Relaxed surfaces of Mn4IrAl (Amm2)

Miller indices refer to the conventional cell with roughly a = 3.8 Å, b = 3.8 Å, c = 11.6 Å. A slab's termination, or an adsorbate's site, needn't be the most stable one. Unless it was free, the lattice is the bulk crystal's, which may come from another functional.

A (001) slab (2 Al, 2 Ir and 8 Mn atoms, net moment 1 μB), relaxed in r2SCAN with the first 4 atoms held:
12
Lattice="3.7584 0 0 0 3.821 0 0 0 24.0289" pbc="T T F"
Mn 1.879 0 10.968
Mn 0 1.91 11.021
Al 0 0 13.022
Mn 1.879 1.91 13.008
Al 1.879 0 7.249
Mn 0 1.91 7.181
Ir 0 0 9.079
Mn 1.879 1.91 9.077
Ir 1.879 0 14.917
Mn 0 1.91 14.958
Mn 0 0 16.752
Mn 1.879 1.91 16.994

A (113) slab (10 Al, 10 Ir and 40 Mn atoms), relaxed in r2SCAN with the first 12 atoms held:
60
Lattice="5.3596 0 0 2.5472 14.1915 0 0 0 23.2116" pbc="T T F"
Mn 2.68 1.636 11.627
Al 5.36 1.647 11.635
Ir 1.318 3.969 11.605
Mn 3.998 3.988 11.618
Mn 2.636 6.292 11.576
Mn 5.315 6.336 11.606
Al 3.953 8.743 11.635
Mn 6.633 8.732 11.627
Mn 2.591 11.084 11.618
Ir 5.271 11.065 11.605
Mn 3.909 13.431 11.606
Mn 6.589 13.388 11.576
Mn 1.38 2.221 7.086
Al 5.368 4.695 7.135
Mn 3.969 6.956 7.138
Mn 5.334 9.316 7.086
Al 3.962 11.791 7.135
Mn 2.563 14.052 7.138
Mn 4.028 2.214 7.156
Mn 2.656 4.696 7.162
Mn 2.622 9.31 7.156
Mn 6.609 11.792 7.162
Ir 6.609 7.001 7.32
Ir 5.202 14.097 7.32
Mn 1.311 0.731 9.376
Mn 4.013 0.747 9.379
Al 2.654 3.176 9.419
Mn 5.346 3.167 9.393
Mn 1.284 5.484 9.425
Ir 3.98 5.462 9.387
Mn 2.607 7.843 9.379
Mn 5.265 7.827 9.376
Mn 3.94 10.263 9.393
Al 6.607 10.272 9.419
Ir 2.573 12.557 9.387
Mn 5.238 12.58 9.425
Mn 0.033 0.11 13.81
Al 2.713 0.11 13.834
Ir 4.021 2.442 13.827
Mn 1.34 2.479 13.819
Mn 5.35 4.766 13.81
Al 1.307 7.205 13.834
Mn 3.986 7.206 13.81
Ir 2.615 9.538 13.827
Mn 5.293 9.575 13.819
Mn 3.944 11.862 13.81
Mn 2.683 4.822 13.851
Mn 6.637 11.918 13.851
Ir 1.334 0.93 15.884
Ir 5.287 8.025 15.884
Mn 2.683 3.255 16.024
Mn 6.636 10.351 16.024
Mn 4.072 0.929 16.06
Mn 5.379 3.317 16.103
Mn 1.352 5.751 16.149
Mn 2.665 8.025 16.06
Mn 3.973 10.412 16.103
Mn 5.305 12.847 16.149
Al 4.086 5.717 16.156
Al 2.68 12.813 16.156

A (115) slab (14 Al, 14 Ir and 56 Mn atoms), relaxed in r2SCAN with the first 28 atoms held:
84
Lattice="5.3596 0 0 2.4588 17.784 0 0 0 26.0393" pbc="T T F"
Ir 3.953 5.589 11.242
Ir 5.183 14.481 11.242
Mn 1.274 5.605 11.26
Mn 2.503 14.497 11.26
Mn 5.271 7.847 11.791
Mn 2.591 7.882 11.831
Mn 6.501 16.739 11.791
Mn 3.821 16.774 11.831
Mn 2.68 1.305 12.446
Mn 3.909 10.198 12.446
Al 5.36 1.315 12.457
Al 6.589 10.207 12.457
Ir 1.318 3.571 13.004
Mn 3.998 3.586 13.022
Ir 2.547 12.463 13.004
Mn 5.227 12.478 13.022
Mn 2.636 5.829 13.553
Mn 5.315 5.863 13.593
Mn 3.865 14.721 13.553
Mn 6.545 14.755 13.593
Mn 1.274 8.179 14.208
Al 3.953 8.188 14.219
Mn 2.503 17.071 14.208
Al 5.183 17.08 14.219
Mn 1.362 1.568 14.784
Ir 4.042 1.552 14.766
Ir 5.271 10.444 14.766
Mn 2.591 10.46 14.784
Mn 5.196 7.508 7.145
Mn 6.426 16.4 7.145
Al 2.568 7.519 7.198
Al 3.798 16.411 7.198
Mn 5.327 0.781 7.681
Mn 6.556 9.673 7.681
Ir 2.614 0.752 7.849
Ir 3.843 9.644 7.849
Mn 1.348 3.023 8.213
Mn 2.577 11.915 8.213
Mn 3.992 3.013 8.253
Mn 5.221 11.905 8.253
Mn 2.643 5.365 8.873
Al 5.314 5.358 8.915
Mn 3.873 14.257 8.873
Al 6.544 14.25 8.915
Ir 1.214 7.579 9.445
Ir 2.444 16.471 9.445
Mn 3.904 7.583 9.505
Mn 5.134 16.475 9.505
Mn 1.295 0.98 10.06
Mn 3.988 1.01 10.058
Mn 2.524 9.872 10.06
Mn 5.217 9.902 10.058
Mn 5.329 3.338 10.677
Al 2.64 3.363 10.692
Mn 6.558 12.23 10.677
Al 3.87 12.255 10.692
Mn 5.353 3.793 15.34
Mn 6.582 12.685 15.34
Mn 2.682 3.846 15.379
Mn 3.911 12.738 15.379
Mn 3.986 6.149 15.931
Mn 5.215 15.041 15.931
Al 1.314 6.154 15.974
Al 2.544 15.046 15.974
Mn 5.297 8.443 16.516
Mn 6.527 17.335 16.516
Ir 2.635 8.438 16.556
Ir 3.864 17.33 16.556
Mn 2.728 1.819 17.096
Mn 3.957 10.711 17.096
Mn 5.396 1.799 17.221
Mn 6.625 10.691 17.221
Mn 1.373 4.147 17.839
Al 4.108 4.084 17.845
Mn 2.602 13.039 17.839
Al 5.338 12.976 17.845
Ir 5.279 6.384 18.162
Ir 6.508 15.276 18.162
Mn 2.714 6.325 18.319
Mn 3.943 15.217 18.319
Mn 1.289 8.434 18.796
Mn 2.519 17.326 18.796
Mn 3.992 8.713 18.899
Mn 5.222 17.605 18.899

A (102) slab (8 Al, 8 Ir and 32 Mn atoms), relaxed in r2SCAN with the first 20 atoms held:
48
Lattice="3.7584 0 0 0 13.9708 0 0 0 26.541" pbc="T T F"
Al 1.879 3.222 10.908
Al 0 10.207 10.908
Mn 1.879 5.942 11.413
Mn 0 12.927 11.413
Ir 0 1.635 11.945
Ir 1.879 8.62 11.945
Mn 0 4.279 12.5
Mn 1.879 11.264 12.5
Mn 1.879 0.045 12.984
Mn 0 7.031 12.984
Mn 1.879 2.66 13.557
Mn 0 9.645 13.557
Al 1.879 5.312 14.107
Al 0 12.297 14.107
Mn 0 1.046 14.612
Mn 1.879 8.032 14.612
Ir 0 3.725 15.144
Ir 1.879 10.71 15.144
Mn 0 6.369 15.698
Mn 1.879 13.354 15.698
Mn 0 5.596 7.16
Mn 1.879 12.582 7.16
Al 1.879 1.159 7.8
Al 0 8.144 7.8
Mn 1.879 3.863 8.239
Mn 0 10.848 8.239
Ir 1.879 6.58 8.635
Ir 0 13.565 8.635
Mn 0 2.203 9.318
Mn 1.879 9.188 9.318
Mn 0 4.948 9.769
Mn 1.879 11.934 9.769
Mn 1.879 0.563 10.384
Mn 0 7.549 10.384
Mn 1.879 2.13 16.23
Mn 0 9.116 16.23
Mn 1.879 4.722 16.739
Mn 0 11.707 16.739
Al 0 0.37 17.427
Al 1.879 7.355 17.427
Mn 0 3.09 17.933
Mn 1.879 10.076 17.933
Ir 0 5.756 18.241
Ir 1.879 12.741 18.241
Mn 1.879 1.252 19.063
Mn 0 8.237 19.063
Mn 1.879 4.614 19.491
Mn 0 11.599 19.491
